Relaxed surfaces of TaC2Ti2Al2 (R-3m)

Miller indices refer to the conventional cell with roughly a = 3.1 Å, c = 34.6 Å. A slab's termination, or an adsorbate's site, needn't be the most stable one. Unless it was free, the lattice is the bulk crystal's, which may come from another functional.

A (0001) slab (2 Al, 2 C, 1 Ta and 2 Ti atoms), relaxed in RPBE:
7
Lattice="3.114 0 0 -1.557 2.6968 0 0 0 24.3641" pbc="T T F"
Al 0 0 7.502
Ti 0 1.798 9.728
C 1.557 0.899 10.84
Ta 0 0 12.182
C 0 1.798 13.524
Ti 1.557 0.899 14.636
Al 0 0 16.862

A (0001) slab with CO added as an adsorbate (8 Al, 9 C, 1 O, 4 Ta and 8 Ti atoms), relaxed in RPBE with the first 16 atoms held:
30
Lattice="6.228 0 0 -3.114 5.3936 0 0 0 24.3641" pbc="T T F"
Al 0 0 6.252
Al 3.114 0 6.252
Al -1.557 2.697 6.252
Al 1.557 2.697 6.252
Ti 0 1.798 8.478
Ti 3.114 1.798 8.478
Ti -1.557 4.495 8.478
Ti 1.557 4.495 8.478
C 1.557 0.899 9.59
C 4.671 0.899 9.59
C 0 3.596 9.59
C 3.114 3.596 9.59
Ta 0 0 10.932
Ta 3.114 0 10.932
Ta -1.557 2.697 10.932
Ta 1.557 2.697 10.932
C 0.001 1.797 12.273
C 3.114 1.8 12.286
C -1.558 4.494 12.286
C 1.557 4.495 12.274
Ti 1.558 0.898 13.402
Ti 4.678 0.895 13.392
Ti 0.007 3.591 13.392
Ti 3.105 3.601 13.397
Al -1.534 2.684 15.472
Al 1.518 2.77 15.632
Al 0.103 5.332 15.6
Al 3.029 5.393 15.632
C 1.413 0.982 16.53
O 2.442 0.386 17.194

A (0001) slab with CO added as an adsorbate (8 Al, 9 C, 1 O, 4 Ta and 8 Ti atoms), relaxed in RPBE with the first 16 atoms held:
30
Lattice="6.228 0 0 -3.114 5.3936 0 0 0 24.3641" pbc="T T F"
Al 0 0 6.252
Al 3.114 0 6.252
Al -1.557 2.697 6.252
Al 1.557 2.697 6.252
Ti 0 1.798 8.478
Ti 3.114 1.798 8.478
Ti -1.557 4.495 8.478
Ti 1.557 4.495 8.478
C 1.557 0.899 9.59
C 4.671 0.899 9.59
C 0 3.596 9.59
C 3.114 3.596 9.59
Ta 0 0 10.932
Ta 3.114 0 10.932
Ta -1.557 2.697 10.932
Ta 1.557 2.697 10.932
C 0 1.8 12.276
C 3.114 1.798 12.279
C -1.556 4.493 12.276
C 1.556 4.494 12.277
Ti 1.553 0.897 13.387
Ti 4.673 0.898 13.388
Ti 0 3.596 13.384
Ti 3.114 3.598 13.388
Al 0.003 0.002 15.578
Al 3.112 0.045 15.603
Al 1.594 2.673 15.603
Al 4.639 2.678 15.606
C 3.109 5.391 17.596
O 3.102 5.387 18.751
